Relaxed crystal structures

Ag3V4O12 (C2), relaxed in r2SCAN+U:
{"group": "C2", "cell": {"a": 10.506, "b": 9.244, "c": 5.891, "beta": 105.67}, "sites": [["Ag", "2a", 0, 0.913, 0], ["Ag", "2b", 0, 0.092, 0.5], ["Ag", "2a", 0, 0.3002, 0], ["V", "4c", 0.2946, 0.1012, 0.0277], ["V", "4c", 0.7017, 0.9226, 0.4757], ["O", "4c", 0.1282, 0.101, 0.9487], ["O", "4c", 0.8647, 0.9218, 0.5597], ["O", "4c", 0.3423, 0.2706, 0.0381], ["O", "4c", 0.6453, 0.7545, 0.4549], ["O", "4c", 0.3541, 0.0037, 0.8141], ["O", "4c", 0.644, 1.0164, 0.6932]]}
